Relaxed structures from a DFT study of an O vacancy holding one H in amorphous Ga2O3

They can include metastable forms and reference structures, such as a clean host or a free molecule. Learned potentials proposed many of the starting structures, and made any amorphous part.

A periodic cell (Ga72HO107, charge +1), relaxed in r2SCAN:
180
Lattice="12.7443 0 0 0 12.7443 0 0 0 12.7443" pbc="T T T"
O 3.46 11.159 0.21
Ga 7.929 12.069 0.257
O 4.126 3.815 0.456
O 0.973 12.44 0.513
Ga 1.706 10.713 0.579
O 10.866 4.031 0.742
O 1.689 5.244 0.669
O 9.802 7.724 0.739
O 8.93 10.507 0.654
O 6.256 11.317 0.712
O 5.25 6.363 0.779
Ga 8.051 7.083 0.807
Ga 11.832 12.451 0.751
Ga 5.868 4.487 0.947
O 7.736 5.329 1.038
Ga 8.692 3.733 1.138
Ga 6.022 9.517 1.059
Ga 2.149 1.124 1.315
O 1.037 2.634 1.291
O 12.738 7.413 1.289
O 6.881 2.974 1.481
O 8.397 0.543 1.566
O 11.209 1.19 1.632
Ga 12.006 2.912 1.642
O 11.528 10.79 1.569
Ga 4.558 11.796 1.649
Ga 2.603 3.898 1.653
O 7.082 8.294 1.877
Ga 1.558 6.571 1.976
Ga 11.031 7.35 2.016
O 3.122 7.61 2.081
O 1.534 9.926 2.244
Ga 9.749 10.425 2.344
Ga 6.981 1.426 2.438
O 4.719 10.08 2.388
O 5.409 0.453 2.451
O 3.164 2.387 2.485
Ga 4.713 6.653 2.562
O 2.873 12.61 2.613
O 9.334 3.139 2.734
O 5.286 4.922 2.883
Ga 3.15 9.272 2.933
Ga 9.665 1.186 2.993
Ga 12.61 10.344 2.995
O 2.411 5.265 3.055
O 10.818 8.905 3.102
O 10.436 6.205 3.232
O 12.081 3.8 3.305
Ga 4.227 1.388 3.512
O 8.185 10.171 3.527
O 0.178 12.086 3.51
Ga 10.331 4.436 3.595
O 10.1 11.953 3.59
Ga 7.061 8.68 3.842
O 5.393 7.769 3.877
O 7.963 1.118 3.984
O 5.689 2.26 4.323
O 8.305 7.38 4.348
Ga 1.776 12.728 4.28
O 10.85 1.696 4.397
Ga 5.545 4.067 4.473
Ga 11.677 0.106 4.68
Ga 12.649 2.756 4.745
Ga 10.034 8.043 4.654
H 0.085 8.811 4.711
O 3.079 9.165 4.703
O 0.08 9.794 4.811
Ga 2.427 5.203 4.935
Ga 9.017 11.177 4.928
O 3.163 1.196 5.018
O 1.629 3.51 5.085
O 0.513 1.075 5.242
O 9.328 4.551 5.186
Ga 0.039 6.839 5.295
Ga 6.858 0.983 5.45
Ga 8.09 5.922 5.524
O 10.024 9.729 5.521
O 2.533 11.567 5.471
O 3.285 6.738 5.563
Ga 4.524 8.217 5.551
O 4.063 4.23 5.683
O 6.514 5.03 5.679
O 6.398 9.374 5.711
O 5.43 12.413 5.814
O 10.947 7.006 5.906
O 7.932 12.106 6.048
Ga 1.905 9.901 6.072
Ga 2.956 2.731 6.181
O 11.894 3.685 6.185
O 10.964 12.071 6.25
O 1.121 5.706 6.48
Ga 11.578 10.281 6.488
Ga 3.716 12.717 6.472
Ga 10.113 3.673 6.623
Ga 6.501 11.049 6.572
O 0.907 8.218 6.665
O 5.556 7.254 6.846
O 6.994 2.078 6.927
Ga 5.085 5.438 7.045
O 8.372 7.045 6.973
Ga 2.442 7.107 7.231
O 3.337 9.117 7.175
O 0.521 10.784 7.224
O 4.042 1.683 7.322
O 9.771 2.032 7.291
Ga 0.485 4.21 7.341
Ga 7.042 8.29 7.357
Ga 10.753 0.478 7.71
O 2.015 3.251 7.732
Ga 10.139 6.912 7.691
O 11.122 9.02 7.782
O 9.705 4.935 7.916
O 8.126 9.93 7.911
O 2.864 11.964 8.029
O 3.55 5.801 8.076
Ga 5.505 2.315 8.214
O 5.628 10.743 8.184
Ga 8.157 1.488 8.281
O 12.45 0.793 8.389
O 5.721 4.186 8.369
Ga 0.023 8.197 8.356
Ga 3.831 10.398 8.435
O 11.874 6.559 8.453
Ga 0.972 12.097 8.454
O 9.269 0.107 8.796
O 6.392 0.884 9.039
O 12.421 3.9 8.964
O 1.833 7.378 9.039
Ga 9.773 9.69 8.975
O 9.538 7.732 9.334
O 6.613 8.303 9.253
O 10.947 11.164 9.425
Ga 2.635 3.062 9.454
Ga 8.912 4.413 9.487
Ga 7.05 10.12 9.52
O 8.079 2.785 9.662
O 0.368 9.264 9.796
Ga 12.528 2.183 9.854
Ga 11.786 5.437 9.878
Ga 3.093 6.144 9.86
O 4.311 2.648 10.039
O 7.591 5.586 9.96
O 1.579 1.679 10.06
O 3.505 9.646 10.083
Ga 5.947 4.732 10.155
Ga 7.921 7.367 10.15
O 1.039 11.791 10.328
O 2.215 4.604 10.434
Ga 5.654 0.066 10.457
Ga 1.989 8.697 10.511
O 8.728 10.064 10.525
O 3.911 12.237 10.533
O 10.886 1.725 10.599
O 4.85 6.13 10.596
Ga 10.03 12.697 10.551
O 10.275 4.769 10.662
Ga 12.178 10.655 10.74
O 6.151 11.055 10.821
Ga 2.314 0.274 11.05
O 12.686 6.35 11.292
O 8.38 0.247 11.449
Ga 7.536 2.134 11.418
Ga 4.436 10.532 11.44
O 12.608 3.413 11.483
O 2.745 7.256 11.466
O 6.221 3.729 11.678
O 11.216 9.145 11.66
Ga 10.705 3.279 11.771
Ga 0.974 4.825 11.813
O 11.26 11.982 11.824
O 5.955 1.196 11.904
Ga 4.551 2.504 11.944
O 7.889 7.932 11.902
Ga 4.487 7.2 12.089
Ga 9.391 9.198 12.103
Ga 12.526 7.994 12.228
O 1.127 9.391 12.173
O 8.924 2.907 12.28
O 5.044 8.944 12.345
O 3.08 1.296 12.441

A periodic cell (Ga72HO107, charge +1), relaxed in HSE06:
180
Lattice="12.7443 0 0 0 12.7443 0 0 0 12.7443" pbc="T T T"
O 3.471 11.157 0.209
Ga 7.943 12.064 0.264
O 4.129 3.794 0.465
O 0.975 12.421 0.533
Ga 1.72 10.705 0.576
O 10.866 3.996 0.742
O 1.705 5.246 0.661
O 8.945 10.504 0.662
O 6.268 11.309 0.716
O 5.237 6.358 0.771
Ga 8.06 7.074 0.809
O 9.804 7.721 0.753
Ga 11.838 12.433 0.763
Ga 5.859 4.484 0.948
O 7.729 5.325 1.038
Ga 8.677 3.723 1.133
Ga 6.022 9.513 1.055
Ga 2.147 1.117 1.307
O 1.031 2.624 1.272
O 12.735 7.398 1.296
O 6.873 2.976 1.486
O 8.389 0.546 1.57
O 11.211 1.167 1.641
Ga 12.004 2.885 1.643
Ga 2.591 3.889 1.648
O 11.537 10.777 1.591
Ga 4.565 11.79 1.649
O 7.075 8.284 1.87
Ga 1.554 6.557 1.978
Ga 11.029 7.34 2.033
O 3.117 7.59 2.118
O 1.551 9.923 2.243
O 5.398 0.459 2.441
Ga 6.972 1.425 2.435
O 4.714 10.072 2.374
Ga 9.76 10.408 2.353
O 3.14 2.382 2.487
Ga 4.731 6.663 2.553
O 2.874 12.617 2.617
O 9.325 3.129 2.724
O 5.271 4.931 2.884
Ga 3.156 9.262 2.942
Ga 9.653 1.18 2.994
Ga 12.639 10.355 2.999
O 2.355 5.238 3.061
O 10.802 8.888 3.114
O 10.432 6.174 3.218
O 12.072 3.772 3.303
Ga 4.215 1.391 3.504
O 8.19 10.152 3.529
O 0.182 12.09 3.516
Ga 10.326 4.416 3.587
O 10.091 11.945 3.589
Ga 7.068 8.669 3.841
O 5.397 7.775 3.873
O 7.944 1.114 3.98
O 5.675 2.265 4.316
Ga 1.777 12.736 4.28
O 10.834 1.687 4.394
O 8.312 7.379 4.356
Ga 5.541 4.071 4.469
Ga 11.672 0.11 4.671
Ga 12.649 2.761 4.748
Ga 10.027 8.064 4.675
H 0.087 8.827 4.72
O 3.102 9.189 4.712
O 0.08 9.802 4.808
Ga 2.416 5.21 4.936
Ga 9.008 11.172 4.92
O 3.162 1.204 5.019
O 1.621 3.521 5.123
O 0.507 1.083 5.219
O 9.332 4.546 5.184
Ga 0.027 6.839 5.295
Ga 6.849 0.975 5.448
Ga 8.095 5.916 5.523
Ga 4.524 8.21 5.548
O 10.03 9.748 5.527
O 2.524 11.579 5.476
O 3.264 6.751 5.552
O 4.062 4.243 5.679
O 6.516 5.029 5.67
O 6.402 9.367 5.718
O 5.426 12.409 5.816
O 10.936 7.019 5.914
O 7.92 12.091 6.034
Ga 1.911 9.908 6.081
Ga 2.97 2.739 6.185
O 11.896 3.68 6.187
O 10.983 12.087 6.253
O 1.114 5.715 6.487
Ga 11.582 10.298 6.496
Ga 3.715 12.722 6.468
Ga 10.118 3.681 6.622
Ga 6.493 11.041 6.568
O 0.901 8.23 6.667
O 5.554 7.249 6.834
O 6.992 2.057 6.929
Ga 5.084 5.437 7.043
O 8.367 7.04 6.969
Ga 2.431 7.116 7.226
O 3.331 9.124 7.18
O 0.526 10.79 7.227
O 4.054 1.684 7.312
O 9.773 2.044 7.288
Ga 0.504 4.199 7.325
Ga 7.04 8.285 7.353
Ga 10.76 0.499 7.703
O 2.034 3.256 7.738
Ga 10.134 6.904 7.694
O 11.125 9.047 7.789
O 9.705 4.937 7.914
O 8.118 9.926 7.918
O 2.864 11.966 8.024
O 3.553 5.823 8.066
Ga 5.508 2.312 8.215
O 5.625 10.74 8.18
Ga 8.165 1.495 8.283
O 12.452 0.795 8.394
O 5.708 4.183 8.371
Ga 0.015 8.208 8.357
Ga 3.83 10.402 8.434
O 11.863 6.578 8.472
Ga 0.973 12.1 8.455
O 9.291 0.132 8.801
O 12.434 3.906 8.947
O 1.835 7.389 9.035
Ga 9.763 9.69 8.977
O 6.4 0.9 9.055
O 6.615 8.296 9.246
O 9.53 7.736 9.319
Ga 2.633 3.071 9.463
Ga 8.916 4.421 9.486
Ga 7.044 10.11 9.518
O 10.925 11.161 9.453
O 8.086 2.794 9.657
Ga 3.098 6.156 9.848
O 0.367 9.267 9.803
Ga 12.53 2.2 9.853
Ga 11.802 5.431 9.878
O 4.302 2.638 10.041
O 7.594 5.59 9.952
O 1.575 1.694 10.067
Ga 7.926 7.371 10.147
O 3.495 9.662 10.084
Ga 5.954 4.737 10.152
O 1.039 11.8 10.326
O 2.225 4.62 10.428
Ga 5.654 0.067 10.456
Ga 1.988 8.7 10.506
O 8.713 10.034 10.529
O 3.915 12.242 10.533
O 10.905 1.728 10.615
O 10.284 4.768 10.649
O 4.853 6.13 10.587
Ga 10.044 12.704 10.558
Ga 12.172 10.653 10.743
O 6.144 11.055 10.809
Ga 2.322 0.282 11.031
O 12.693 6.359 11.291
Ga 7.537 2.135 11.406
Ga 4.438 10.533 11.436
O 8.395 0.244 11.46
O 12.604 3.454 11.458
O 2.761 7.265 11.45
O 6.214 3.729 11.667
O 11.22 9.142 11.674
Ga 10.704 3.286 11.767
Ga 0.987 4.843 11.807
O 11.273 11.983 11.833
O 5.961 1.201 11.893
Ga 4.554 2.5 11.939
O 7.91 7.911 11.902
Ga 4.498 7.2 12.075
Ga 9.395 9.19 12.109
Ga 12.529 7.993 12.239
O 1.135 9.38 12.179
O 8.915 2.92 12.269
O 5.052 8.942 12.338
O 3.077 1.287 12.436
